Relaxed point defects in InAlI4 (P21/m)

Each is one defect in a periodic cell, named by the atoms that it adds and removes. Nearby atoms may have rearranged, and its site needn't be the most stable one. Unless it was free, the lattice is the bulk crystal's, which may come from another functional.

One I vacancy (Al8I31In8, charge +1), loosely relaxed in r2SCAN+rVV10:
47
Lattice="-5.8147 0 -11.9264 7.0803 -11.6607 -0.0112 -7.0803 -11.6607 0.0112" pbc="T T T"
Al -5.338 -20.408 -11.604
Al -5.153 -8.747 -11.575
I -3.899 -18.335 -11.317
I -10.979 -10.819 -11.311
I -3.802 -10.845 -11.314
I -3.797 -6.654 -11.312
I -7.227 -8.745 -10.09
I -5.131 -14.521 -9.963
I -5.125 -2.977 -9.963
I -0.146 -8.75 -9.883
In -5.637 -17.536 -8.47
In 1.436 -11.628 -8.485
In -5.585 -11.412 -8.378
In -5.573 -6.084 -8.369
I -1.95 -16.796 -8.012
I -9.047 -12.372 -8.007
I -1.94 -12.534 -7.882
I -1.937 -4.97 -7.877
I -3.416 -8.751 -7.67
Al -1.341 -14.709 -6.7
Al -8.423 -14.451 -6.689
I 1.162 -14.669 -6.148
I -5.92 -14.481 -6.14
I 0.16 -8.757 -5.95
I -7.064 -8.749 -5.914
Al -4.552 -8.748 -5.365
I -2.449 -14.738 -4.38
I -2.447 -2.754 -4.377
I -3.899 -10.847 -4.082
I -3.903 -6.64 -4.091
Al 1.729 -8.748 -3.979
In -0.3 -12.212 -3.757
In -0.311 -5.291 -3.753
I -4.036 -18.288 -3.735
I 3.046 -10.864 -3.736
In -0.183 -17.35 -3.51
In -7.257 -11.81 -3.493
I 1.479 -14.627 -2.077
I -5.602 -14.536 -2.067
I -0.263 -8.748 -2.141
I -0.625 -20.407 -1.982
I -1.816 -12.478 -0.717
I -1.814 -5.022 -0.71
I -1.824 -16.641 -0.565
I 5.26 -12.518 -0.57
Al -0.41 -14.556 -0.341
Al -0.408 -2.943 -0.339

One I vacancy (Al8I31In8, charge -1), relaxed in r2SCAN+rVV10:
47
Lattice="-5.8147 0 -11.9264 7.0803 -11.6607 -0.0112 -7.0803 -11.6607 0.0112" pbc="T T T"
Al -5.407 -8.749 -11.566
Al -5.338 -20.411 -11.494
I -3.939 -10.81 -11.306
I -3.938 -6.688 -11.307
I -3.92 -18.348 -11.115
I -10.999 -10.81 -11.098
I -5.254 -14.632 -9.939
I -5.25 -2.866 -9.94
I -7.292 -8.745 -9.85
I -0.13 -8.751 -9.738
In -5.503 -11.587 -8.376
In -5.498 -5.912 -8.378
In -5.271 -18.245 -7.953
In 1.814 -10.909 -7.957
I -1.876 -16.715 -7.876
I -8.956 -12.455 -7.87
I -1.905 -12.478 -7.94
I -1.89 -5.029 -7.935
I -3.579 -8.748 -7.625
Al -8.348 -14.602 -6.631
Al -1.274 -14.562 -6.645
I -5.854 -14.597 -6.102
I 1.222 -14.553 -6.119
Al -4.422 -20.404 -5.976
I -7.212 -8.753 -5.805
I -0.101 -8.748 -5.736
Al -4.691 -8.748 -5.313
I -3.874 -18.353 -4.26
I -2.37 -14.514 -4.329
I 3.211 -10.792 -4.272
I -2.371 -2.982 -4.33
I -4.023 -10.851 -4.063
I -4.029 -6.643 -4.061
In -0.07 -11.759 -3.67
In -0.07 -5.739 -3.67
In -0.496 -17.304 -3.635
In -7.576 -11.851 -3.626
I 1.42 -14.616 -2.074
I -5.66 -14.548 -2.061
I -0.618 -8.749 -1.973
I -0.593 -20.412 -1.872
I -1.865 -12.469 -0.662
I 5.163 -12.539 -0.655
I -1.867 -5.029 -0.653
I -1.921 -16.618 -0.644
Al -0.457 -14.554 -0.338
Al -0.457 -2.944 -0.338

One I vacancy (Al8I31In8, charge -2, atomic moments summing to 0.4 μB), relaxed in r2SCAN+rVV10:
47
Lattice="-5.8147 0 -11.9264 7.0803 -11.6607 -0.0112 -7.0803 -11.6607 0.0112" pbc="T T T"
Al -5.409 -8.749 -11.581
Al -5.336 -20.402 -11.416
I -3.93 -10.801 -11.303
I -3.931 -6.695 -11.304
I -3.915 -18.331 -11.086
I -10.989 -10.814 -11.09
I -5.273 -14.604 -9.928
I -7.297 -8.745 -9.876
I -5.276 -2.907 -9.944
I -0.118 -8.767 -9.689
In -5.483 -11.622 -8.361
In -5.48 -5.874 -8.37
I -1.936 -4.98 -7.958
I -1.949 -12.502 -7.947
In 1.859 -11.207 -7.881
In -5.183 -18.006 -7.753
I -1.9 -16.727 -7.817
I -8.981 -12.414 -7.811
I -3.607 -8.741 -7.618
Al -8.396 -14.589 -6.597
Al -1.315 -14.555 -6.601
Al -4.318 -20.472 -6.462
I 1.185 -14.629 -6.082
I -5.897 -14.499 -6.079
I 0.036 -8.76 -5.777
I -7.32 -8.747 -5.844
Al -4.8 -8.741 -5.342
I -2.395 -14.452 -4.297
I -2.394 -3.043 -4.301
I -3.813 -18.356 -4.213
I 3.293 -10.779 -4.218
I -4.125 -10.842 -4.104
I -4.134 -6.64 -4.1
In 0.221 -11.657 -3.779
In 0.214 -5.841 -3.806
In -0.694 -17.361 -3.655
In -7.751 -11.806 -3.649
I 1.442 -14.627 -2.038
I -5.641 -14.528 -2.032
I -0.588 -8.749 -2.004
I -0.577 -20.408 -1.817
I -1.861 -5.065 -0.659
I -1.934 -16.579 -0.613
I 5.141 -12.579 -0.633
I -1.853 -12.432 -0.646
Al -0.466 -2.981 -0.356
Al -0.459 -14.519 -0.343

One Al vacancy (Al7I32In8, charge -3), relaxed in r2SCAN+rVV10:
47
Lattice="-5.8147 0 -11.9264 7.0803 -11.6607 -0.0112 -7.0803 -11.6607 0.0112" pbc="T T T"
Al -5.471 -20.401 -11.649
I -4.04 -18.328 -11.642
I -11.139 -10.825 -11.608
Al -5.252 -8.745 -11.601
I -3.814 -10.811 -11.298
I -3.814 -6.678 -11.299
I -5.212 -14.611 -9.95
I -7.194 -8.745 -9.967
I -5.215 -2.879 -9.953
I -0.072 -8.729 -9.744
In -5.518 -11.573 -8.402
In -5.516 -5.913 -8.4
I -3.326 -20.401 -7.909
I -1.872 -12.479 -7.942
I -1.877 -5 -7.946
I -1.886 -16.679 -7.846
I -8.967 -12.464 -7.831
I -3.546 -8.744 -7.679
In -5.324 -18.211 -7.263
In 1.756 -10.939 -7.281
Al -8.318 -14.597 -6.608
Al -1.233 -14.548 -6.623
I 1.264 -14.676 -6.12
I -5.821 -14.468 -6.108
I -7.125 -8.746 -5.846
I -0.083 -8.746 -5.778
Al -4.623 -8.746 -5.341
I -2.323 -14.446 -4.319
I -2.32 -3.054 -4.312
I -3.888 -18.228 -4.129
I -3.998 -10.852 -4.099
I 3.187 -10.927 -4.145
I -3.997 -6.642 -4.095
In 0.114 -11.624 -3.81
In 0.119 -5.871 -3.81
In -0.826 -17.487 -3.664
In -7.908 -11.667 -3.66
I -5.628 -14.646 -2.072
I 1.449 -14.506 -2.086
I -0.426 -8.747 -2.02
I -1.135 -20.409 -1.855
I -1.948 -16.463 -0.653
I 5.13 -12.691 -0.669
I -1.82 -12.366 -0.606
I -1.817 -5.129 -0.611
Al -0.411 -14.458 -0.359
Al -0.411 -3.034 -0.362

One Al vacancy (Al7I32In8, charge -4, atomic moments summing to 0.3 μB), relaxed in r2SCAN+rVV10:
47
Lattice="-5.8147 0 -11.9264 7.0803 -11.6607 -0.0112 -7.0803 -11.6607 0.0112" pbc="T T T"
I -4.068 -18.342 -11.755
Al -5.515 -20.403 -11.694
I -11.154 -10.808 -11.73
Al -5.287 -8.747 -11.629
I -3.842 -10.81 -11.289
I -3.843 -6.684 -11.29
I -7.247 -8.748 -9.998
I -5.173 -14.649 -9.926
I -5.173 -2.842 -9.926
I -0.103 -8.724 -9.797
In -5.619 -11.592 -8.425
In -5.628 -5.898 -8.426
I -1.833 -12.542 -7.998
I -1.827 -4.948 -7.999
I -3.462 -20.405 -7.894
I -1.888 -16.708 -7.808
I -8.964 -12.441 -7.797
I -3.575 -8.742 -7.704
In -5.339 -18.056 -7.103
In 1.736 -11.098 -7.111
Al -8.268 -14.587 -6.601
Al -1.188 -14.564 -6.613
I 1.302 -14.828 -6.107
I -5.778 -14.325 -6.097
I -7.16 -8.739 -5.854
I -0.094 -8.744 -5.802
Al -4.645 -8.741 -5.373
I -2.275 -14.424 -4.307
I -2.275 -3.068 -4.307
I -3.795 -18.222 -4.123
I 3.281 -10.928 -4.135
I -3.978 -10.827 -4.118
I -3.98 -6.656 -4.113
In 0.158 -11.58 -4.026
In 0.164 -5.916 -4.018
In -0.758 -17.465 -3.613
In -7.844 -11.682 -3.607
I 1.433 -14.531 -2.055
I -0.378 -8.748 -2.07
I -5.645 -14.62 -2.044
I -1.189 -20.406 -1.886
I -1.961 -16.474 -0.626
I 5.121 -12.679 -0.639
I -1.851 -5.093 -0.458
I -1.86 -12.403 -0.448
Al -0.415 -14.47 -0.316
Al -0.413 -3.021 -0.317

One In vacancy (Al8I32In7, charge -1), relaxed in r2SCAN+rVV10:
47
Lattice="-5.8147 0 -11.9264 7.0803 -11.6607 -0.0112 -7.0803 -11.6607 0.0112" pbc="T T T"
Al -5.358 -20.413 -11.598
Al -5.369 -8.746 -11.586
I -11.018 -10.804 -11.384
I -3.914 -18.321 -11.338
I -3.927 -10.816 -11.306
I -3.928 -6.673 -11.335
I -5.19 -14.571 -9.939
I -7.242 -8.744 -9.854
I -0.181 -8.612 -9.913
I -5.205 -2.86 -9.911
In -5.532 -17.849 -8.398
In -5.538 -5.902 -8.394
In -5.524 -11.5 -8.328
I -1.896 -16.723 -7.901
I -8.918 -12.48 -7.92
I -1.924 -12.496 -7.869
I -1.883 -5.025 -7.893
I -3.49 -20.491 -7.605
I -3.439 -8.738 -7.599
Al -8.299 -14.566 -6.643
Al -1.277 -14.599 -6.64
I 1.214 -14.655 -6.104
I -5.81 -14.607 -6.091
I -7.048 -8.739 -5.828
I 0.029 -8.648 -5.803
Al -4.552 -8.741 -5.297
Al 2.528 -8.747 -5.309
I -2.357 -14.598 -4.295
I -2.344 -2.903 -4.34
I -3.903 -18.299 -4.006
I -3.92 -10.85 -4.023
I 3.135 -10.817 -3.951
I -3.907 -6.644 -4.009
In -0.282 -17.284 -3.584
In -0.279 -11.851 -3.618
In -0.23 -5.624 -3.581
In -7.381 -11.821 -3.495
I 1.438 -14.558 -2.065
I -0.637 -20.376 -1.992
I -5.645 -14.573 -2.037
I -0.623 -8.752 -1.973
I -1.873 -16.631 -0.62
I -1.873 -12.491 -0.636
I 5.183 -12.531 -0.643
I -1.857 -4.999 -0.625
Al -0.437 -14.559 -0.322
Al -0.429 -2.921 -0.288

One interstitial I atom (Al8I33In8, charge +1), relaxed in r2SCAN+rVV10:
49
Lattice="-5.8147 0 -11.9264 7.0803 -11.6607 -0.0112 -7.0803 -11.6607 0.0112" pbc="T T T"
Al -5.499 -8.902 -11.762
I -4.074 -6.824 -11.77
Al -5.179 -20.375 -11.628
I -4.054 -10.96 -11.607
I -3.81 -18.272 -11.342
I -10.851 -10.805 -11.286
I -0.033 -8.811 -9.961
I -5.211 -14.554 -9.873
I -7.178 -8.888 -9.852
I -5.13 -2.821 -9.911
In -5.67 -5.892 -8.635
In -5.662 -17.706 -8.438
In -5.359 -11.384 -8.404
In 1.814 -11.252 -8.232
I -8.76 -12.345 -7.967
I -1.957 -16.467 -7.919
I -1.931 -4.879 -7.907
I -3.277 -20.095 -7.842
I -1.548 -12.312 -7.775
I -3.197 -8.624 -7.786
Al -8.279 -14.463 -6.643
Al -1.041 -14.505 -6.617
I 1.386 -15.055 -6.119
I -5.789 -14.597 -6.041
I -6.809 -8.783 -5.901
I 0.323 -8.362 -5.85
Al -4.224 -20.012 -5.47
Al -4.323 -8.539 -5.529
I 4.056 -10.294 -4.393
I -3.865 -10.892 -4.344
I -2.326 -2.742 -4.338
I -2.2 -14.444 -4.25
I -3.742 -17.914 -4.134
I -3.739 -6.582 -4.078
I 0.978 -11.681 -3.965
In -0.15 -17.385 -3.583
In -0.084 -5.421 -3.631
In -7.218 -11.994 -3.424
In -1.465 -11.693 -2.985
I -0.321 -20.422 -2.048
I -5.528 -14.583 -1.963
I 1.546 -14.955 -1.931
I -1.278 -8.871 -1.903
I 5.274 -12.439 -0.643
I -1.843 -4.918 -0.599
I -1.901 -16.844 -0.505
I -1.965 -12.786 -0.442
Al -0.323 -14.906 -0.266
Al -0.4 -2.865 -0.283

One interstitial I atom (Al8I33In8, charge -1), loosely relaxed in r2SCAN+rVV10:
49
Lattice="-5.8147 0 -11.9264 7.0803 -11.6607 -0.0112 -7.0803 -11.6607 0.0112" pbc="T T T"
Al -5.525 -20.439 -11.714
Al -5.303 -8.674 -11.689
I -4.01 -18.442 -11.473
I -11.148 -10.882 -11.519
I -3.812 -10.7 -11.453
I -3.857 -6.624 -11.364
I -4.827 -14.624 -10.016
I -7.237 -8.679 -9.981
I -0.204 -8.847 -9.881
I -5.41 -3.036 -9.871
I -8.928 -13.303 -8.903
In -5.89 -11.589 -8.708
In 1.501 -11.511 -8.479
In -5.495 -6.066 -8.374
In -5.667 -17.587 -8.25
I -1.93 -16.688 -7.909
I -1.864 -12.486 -7.723
I -3.392 -20.625 -7.625
I -3.556 -8.824 -7.633
I -1.747 -5.115 -7.401
Al -8.149 -14.169 -6.584
Al -1.245 -14.651 -6.549
I -5.669 -14.86 -6.159
I 1.26 -14.76 -6.045
I -7.608 -11.502 -5.939
I 0.013 -8.836 -5.93
I -6.992 -7.891 -5.757
Al 2.512 -8.824 -5.363
Al -4.551 -8.511 -5.305
I -2.273 -2.789 -4.292
I -3.921 -18.308 -4.224
I -2.318 -14.628 -4.213
I -3.962 -10.622 -3.999
I -3.739 -6.512 -3.958
In -0.348 -5.516 -4.021
I 2.998 -10.835 -3.898
In -0.299 -11.693 -3.62
In -0.016 -17.134 -3.306
In -6.957 -11.816 -2.818
I 1.5 -14.379 -2.067
I -0.542 -8.657 -2.079
I -0.966 -20.358 -1.994
I -5.659 -14.837 -1.914
I -1.719 -12.351 -0.559
I -1.976 -5.162 -0.646
I -1.843 -16.467 -0.432
I 5.045 -12.717 -0.412
Al -0.314 -14.457 -0.257
Al -0.563 -3.122 -0.29

One interstitial Al atom (Al9I32In8, charge +3), loosely relaxed in r2SCAN+rVV10:
49
Lattice="-5.8147 0 -11.9264 7.0803 -11.6607 -0.0112 -7.0803 -11.6607 0.0112" pbc="T T T"
Al -5.419 -8.876 -11.829
Al -5.347 -20.211 -11.597
I -4.013 -10.888 -11.378
I -3.751 -18.31 -11.263
I -4.284 -6.693 -11.333
I -10.846 -10.767 -11.24
I -5.106 -14.529 -9.975
I -0.154 -8.699 -9.948
I -5.112 -2.853 -9.941
I -7.303 -8.755 -9.762
Al -9.351 -10.234 -9.22
In -5.486 -17.368 -8.486
In 1.057 -11.527 -8.28
I -1.823 -4.828 -8.298
In -5.257 -11.467 -8.181
In -5.397 -5.664 -8.053
I -1.796 -16.655 -7.972
I -2.018 -12.485 -7.937
I -3.51 -20.252 -7.672
I -3.466 -8.662 -7.711
I -9.117 -12.214 -7.581
Al -8.231 -14.753 -6.635
Al -1.331 -14.579 -6.603
I -5.785 -14.55 -6.145
I 1.169 -14.341 -6.101
I 0.011 -9.055 -5.885
I -7.052 -8.762 -5.818
Al -4.533 -8.738 -5.363
Al 2.41 -8.918 -5.125
I -2.388 -2.97 -4.463
I -2.422 -14.651 -4.304
I -3.975 -18.356 -4.191
I -3.869 -10.908 -4.215
I -3.914 -6.619 -4.109
I 3.257 -10.934 -3.94
In -0.245 -17.342 -3.553
In -7.185 -11.964 -3.589
In -0.257 -12.044 -3.47
In -0.341 -5.697 -3.363
I -0.265 -20.466 -2.056
I 1.422 -14.694 -2.056
I -5.628 -14.631 -2.044
I -1.028 -8.853 -1.96
I -1.952 -12.682 -0.594
I 5.389 -12.322 -0.579
I -1.99 -4.796 -0.647
I -1.835 -16.838 -0.525
Al -0.46 -14.718 -0.32
Al -0.42 -2.841 -0.313

One interstitial Al atom (Al9I32In8, charge +2, atomic moments summing to 0.5 μB), loosely relaxed in r2SCAN+rVV10:
49
Lattice="-5.8147 0 -11.9264 7.0803 -11.6607 -0.0112 -7.0803 -11.6607 0.0112" pbc="T T T"
Al -5.441 -20.222 -11.651
Al -5.379 -8.696 -11.726
I -3.937 -18.221 -11.384
I -10.927 -10.675 -11.401
I -3.969 -6.636 -11.398
I -4.105 -10.808 -11.234
I -7.349 -8.203 -9.979
I -5.085 -2.819 -9.954
I -5.108 -14.529 -9.922
I -0.202 -8.705 -9.933
Al -9.017 -10.294 -9.428
In -5.495 -17.428 -8.402
In 1.161 -11.482 -8.256
In -5.336 -5.68 -8.225
In -5.365 -11.559 -8.113
I -1.83 -16.648 -7.923
I -1.994 -12.458 -7.895
I -1.829 -5.149 -7.917
I -3.466 -20.344 -7.809
I -9.098 -12.668 -7.842
I -3.511 -8.744 -7.664
Al -1.304 -14.561 -6.589
Al -8.336 -14.791 -6.492
I -5.84 -14.65 -6.056
I 1.202 -14.398 -6.092
I 0.078 -8.953 -5.904
I -7.112 -8.863 -5.867
Al 2.545 -8.89 -5.311
Al -4.607 -8.781 -5.338
I -2.399 -14.612 -4.282
I -3.869 -18.389 -4.199
I 3.294 -11.003 -4.199
I -2.39 -3.045 -4.236
I -3.914 -10.913 -4.128
I -3.996 -6.683 -4.052
In -7.267 -11.968 -3.556
In -0.277 -17.329 -3.51
In -0.274 -11.971 -3.476
In -0.25 -5.66 -3.394
I -0.589 -20.439 -2.051
I -5.614 -14.617 -2.015
I 1.41 -14.591 -2.017
I -0.785 -8.798 -2.012
I 5.263 -12.432 -0.588
I -1.904 -4.919 -0.567
I -1.891 -16.684 -0.534
I -1.949 -12.558 -0.525
Al -0.461 -14.609 -0.271
Al -0.429 -2.878 -0.304

One interstitial In atom (Al8I32In9, charge +1), loosely relaxed in r2SCAN+rVV10:
49
Lattice="-5.8147 0 -11.9264 7.0803 -11.6607 -0.0112 -7.0803 -11.6607 0.0112" pbc="T T T"
Al -5.337 -20.387 -11.612
Al -5.338 -8.76 -11.613
I -3.922 -18.291 -11.282
I -3.927 -10.856 -11.282
I -10.996 -10.802 -11.269
I -3.913 -6.686 -11.283
In -2.408 -14.581 -10.656
I -7.244 -8.743 -9.897
I -0.16 -8.739 -9.906
I -5.424 -2.913 -9.918
I -5.628 -14.571 -9.774
In -5.63 -17.838 -8.291
In 1.613 -11.399 -8.348
In -5.638 -11.308 -8.292
In -5.464 -6.097 -8.336
I -1.922 -16.693 -7.865
I -8.996 -12.463 -7.879
I -1.925 -12.461 -7.867
I -1.915 -5.024 -7.895
I -3.398 -20.385 -7.609
I -3.4 -8.766 -7.606
Al -8.357 -14.576 -6.616
Al -1.242 -14.576 -6.589
I -5.854 -14.568 -6.068
I 1.246 -14.576 -6.075
I 0.09 -8.754 -5.833
I -6.994 -8.735 -5.827
Al -4.493 -8.751 -5.278
Al 2.591 -8.74 -5.29
I -2.331 -14.577 -4.288
I -2.368 -2.919 -4.304
I -3.876 -18.282 -4.021
I -3.875 -10.871 -4.024
I 3.216 -10.859 -4.042
I -3.861 -6.632 -4.034
In -7.279 -11.866 -3.74
In -0.196 -5.625 -3.746
In -0.211 -17.341 -3.52
In -0.209 -11.811 -3.524
I -0.567 -20.413 -2.003
I -5.551 -14.575 -2.039
I -0.568 -8.737 -2.005
I 1.496 -14.573 -1.885
I 5.284 -12.453 -0.764
I -1.795 -5.036 -0.756
I -1.902 -16.674 -0.651
I -1.906 -12.478 -0.656
Al -0.391 -2.913 -0.412
Al -0.541 -14.574 -0.316

I in place of one Al atom (Al7I33In8, charge +2), loosely relaxed in r2SCAN+rVV10:
48
Lattice="-5.8147 0 -11.9264 7.0803 -11.6607 -0.0112 -7.0803 -11.6607 0.0112" pbc="T T T"
I -3.439 -18.2 -11.74
I -10.507 -10.953 -11.738
Al -5.52 -8.746 -11.502
I -5.258 -20.418 -11.365
I -4.071 -10.829 -11.362
I -4.078 -6.656 -11.375
I -5.03 -14.692 -9.972
I -5.047 -2.769 -9.971
I -0.642 -8.735 -9.851
I -7.268 -8.749 -9.621
In -5.52 -5.817 -8.457
In -5.478 -11.655 -8.425
In -5.643 -17.505 -8.175
In 1.498 -11.661 -8.085
I -1.929 -5.032 -7.968
I -1.9 -12.446 -7.946
I -1.95 -16.693 -7.832
I -8.997 -12.462 -7.815
I -3.483 -20.401 -7.662
I -3.651 -8.73 -7.65
Al -8.408 -14.616 -6.614
Al -1.34 -14.549 -6.626
I -5.891 -14.702 -6.092
I 1.18 -14.508 -6.102
I -0.047 -8.733 -5.832
I -7.139 -8.743 -5.408
Al 2.476 -8.74 -5.365
Al -4.431 -8.739 -5.246
I -2.421 -14.515 -4.296
I -2.416 -2.982 -4.299
I -3.959 -18.298 -4.078
I -3.871 -10.91 -4.113
I 3.117 -10.865 -4.12
I -3.865 -6.583 -4.091
In -0.224 -16.921 -3.612
In -7.306 -12.234 -3.615
In -0.302 -11.643 -3.526
In -0.28 -5.844 -3.514
I -0.09 -20.412 -2.515
I -5.691 -14.702 -2.027
I 1.4 -14.446 -2.048
I -1.018 -8.748 -1.771
I 5.285 -12.322 -0.654
I -1.775 -16.824 -0.614
I -1.933 -12.641 -0.54
I -1.94 -4.852 -0.511
Al -0.434 -14.706 -0.276
Al -0.453 -2.774 -0.275

I in place of one Al atom (Al7I33In8, charge -2), relaxed in r2SCAN+rVV10:
48
Lattice="-5.8147 0 -11.9264 7.0803 -11.6607 -0.0112 -7.0803 -11.6607 0.0112" pbc="T T T"
I -10.951 -10.805 -11.775
Al -5.429 -8.791 -11.758
Al -5.352 -20.44 -11.652
I -3.93 -6.735 -11.575
I -4.022 -18.296 -11.547
I -3.942 -10.825 -11.455
I -5.186 -14.584 -10.007
I -7.284 -8.737 -10.012
I -4.948 -2.753 -9.92
I -0.085 -8.876 -9.848
In -5.463 -5.791 -8.617
In -5.715 -11.441 -8.469
I -1.868 -4.894 -8.208
In -5.482 -17.989 -8.087
I -3.493 -20.414 -7.988
I -1.857 -12.481 -8.026
I -1.839 -16.698 -7.928
I -3.639 -8.75 -7.751
I -9.082 -12.429 -7.734
In 1.37 -10.416 -6.793
Al -8.305 -14.607 -6.698
Al -1.198 -14.549 -6.744
I -5.813 -14.433 -6.179
I 1.284 -14.661 -6.147
I -7.208 -8.983 -5.864
I -0.307 -7.887 -5.928
Al -4.698 -8.815 -5.411
I -2.277 -14.41 -4.403
I -2.223 -3.319 -4.37
I -3.959 -17.679 -4.35
I -3.889 -10.879 -4.181
I -4.17 -6.723 -4.089
I 3.06 -8.918 -3.987
I 3.389 -11.773 -3.858
In 0.074 -12.009 -3.753
In -0.612 -17.428 -3.66
In -0.055 -5.869 -3.413
In -7.341 -11.813 -3.288
I 1.422 -14.77 -2.126
I -0.789 -8.878 -2.089
I -5.619 -14.572 -2.001
I -0.899 -20.396 -1.911
I -1.787 -12.51 -0.761
I -1.973 -16.617 -0.663
Al -0.434 -14.621 -0.37
I 5.216 -12.583 -0.44
I -1.829 -4.993 -0.308
Al -0.348 -2.938 -0.201

I in place of one Al atom (Al7I33In8, charge -4), relaxed in r2SCAN+rVV10:
48
Lattice="-5.8147 0 -11.9264 7.0803 -11.6607 -0.0112 -7.0803 -11.6607 0.0112" pbc="T T T"
Al -5.351 -8.752 -11.894
Al -5.409 -20.401 -11.726
I -3.99 -18.326 -11.607
I -11.089 -10.83 -11.587
I -4.188 -6.521 -11.171
I -4.209 -10.967 -11.101
I -5.297 -14.733 -9.954
I -5.307 -2.763 -9.968
I -0.162 -8.729 -9.948
I -7.085 -8.711 -9.798
In -5.616 -6.07 -8.295
In -5.677 -11.335 -8.242
I -1.795 -12.45 -8.093
I -1.789 -5.057 -8.098
I -3.332 -20.412 -8.01
I -1.838 -16.565 -7.991
I -8.938 -12.618 -8.003
In 1.776 -11.013 -7.557
I -3.482 -8.738 -7.594
In -5.289 -18.149 -7.498
Al -8.198 -14.699 -6.714
Al -1.116 -14.466 -6.722
I 1.364 -14.658 -6.164
I -5.724 -14.488 -6.149
I -7.183 -8.717 -5.892
I 0.055 -8.753 -5.747
Al -4.688 -8.736 -5.321
I 3.359 -11.297 -4.674
I -3.685 -17.885 -4.622
I -2.159 -14.211 -4.407
I -2.156 -3.291 -4.408
I -4.102 -10.857 -4.1
I -4.073 -6.631 -4.09
In -0.69 -17.269 -3.758
In -7.816 -11.878 -3.773
In 0.365 -11.143 -3.446
In 0.411 -6.412 -3.424
I -0.776 -20.406 -2.088
I 1.413 -14.597 -2.064
I -5.677 -14.536 -2.063
I 2.182 -8.801 -2.091
I -1.568 -8.762 -1.609
I 5.085 -12.46 -0.758
I -1.978 -16.688 -0.741
I -1.988 -12.63 -0.563
I -1.987 -4.868 -0.573
Al -0.478 -14.646 -0.357
Al -0.491 -2.843 -0.376

I in place of one Al atom (Al7I33In8, charge +1, atomic moments summing to 0.6 μB), relaxed in r2SCAN+rVV10:
48
Lattice="-5.8147 0 -11.9264 7.0803 -11.6607 -0.0112 -7.0803 -11.6607 0.0112" pbc="T T T"
I -10.675 -11.206 -11.788
I -3.899 -17.951 -11.654
Al -5.39 -8.825 -11.529
I -5.807 -21.249 -11.257
I -4.025 -6.686 -11.327
I -3.836 -10.813 -11.167
I -5.145 -2.821 -9.934
I -5.553 -14.602 -9.836
I -7.268 -8.898 -9.791
I -0.638 -7.75 -9.812
In -5.331 -17.757 -9.294
In -5.741 -5.862 -8.582
In -5.328 -11.501 -8.239
I -2.005 -16.429 -8.142
I -2.156 -4.869 -7.905
I -3.611 -20.182 -7.818
I -8.858 -12.345 -7.754
I -1.69 -12.248 -7.755
In 1.905 -11.803 -7.762
I -3.723 -8.588 -7.462
Al -1.27 -14.512 -6.667
Al -8.389 -14.577 -6.567
I 1.238 -14.735 -6.081
I -5.892 -14.769 -6.049
I -0.101 -8.655 -5.869
Al 2.401 -8.639 -5.459
I -7.176 -8.701 -5.23
Al -4.539 -8.716 -5.06
I -2.359 -14.62 -4.36
I 3.105 -10.875 -4.43
I -2.402 -2.95 -4.259
I -3.859 -10.941 -4.07
I -3.876 -18.379 -4.02
In -0.332 -11.764 -3.706
I -3.823 -6.7 -3.734
In -7.15 -12.282 -3.577
In -0.198 -5.715 -3.513
In -0.035 -17.038 -3.366
I -0.312 -20.591 -2.166
I -5.55 -14.73 -2.004
I 1.475 -14.409 -1.954
I -0.581 -8.832 -1.946
I -2.008 -16.542 -0.764
I 5.167 -12.656 -0.779
I -1.782 -12.377 -0.664
I -1.758 -5.088 -0.517
Al -0.509 -14.552 -0.353
Al -0.397 -2.97 -0.32

I in place of one Al atom (Al7I33In8, charge -1, atomic moments summing to 0.6 μB), loosely relaxed in r2SCAN+rVV10:
48
Lattice="-5.8147 0 -11.9264 7.0803 -11.6607 -0.0112 -7.0803 -11.6607 0.0112" pbc="T T T"
Al -5.433 -8.765 -11.751
I -10.969 -10.875 -11.66
Al -5.345 -20.49 -11.626
I -3.933 -10.797 -11.501
I -3.975 -6.683 -11.547
I -3.956 -18.367 -11.447
I -5.077 -14.532 -10.059
I -7.297 -8.776 -10
I -0.136 -8.82 -9.883
I -5.136 -2.767 -9.906
In -5.475 -5.836 -8.571
In -5.661 -11.457 -8.476
In -5.518 -17.857 -8.379
I -1.887 -4.949 -8.28
I -1.729 -12.459 -8.023
I -3.605 -20.624 -7.881
I -1.906 -16.708 -7.933
I -9.007 -12.521 -7.847
I -3.643 -8.764 -7.745
Al -8.268 -14.678 -6.763
Al -1.178 -14.573 -6.762
In 1.413 -10.032 -6.3
I -5.78 -14.578 -6.206
I 1.297 -14.737 -6.139
I -7.222 -8.963 -5.862
I -0.34 -7.793 -5.901
Al -4.707 -8.829 -5.409
I -2.28 -14.448 -4.424
I -2.244 -3.302 -4.442
I -3.915 -10.909 -4.188
I -3.958 -17.712 -4.081
I 3.388 -11.808 -4.081
I -4.158 -6.743 -4.083
I 3.123 -8.944 -3.87
In -0.033 -12.068 -3.738
In -0.51 -17.425 -3.607
In -7.302 -11.818 -3.366
In -0.091 -5.746 -3.37
I 1.424 -14.706 -2.161
I -0.807 -8.818 -2.078
I -5.641 -14.543 -1.996
I -0.796 -20.405 -1.944
I -1.773 -12.478 -0.791
I -1.892 -16.633 -0.611
I 5.154 -12.553 -0.575
I -1.867 -4.992 -0.453
Al -0.414 -14.586 -0.381
Al -0.424 -2.91 -0.244
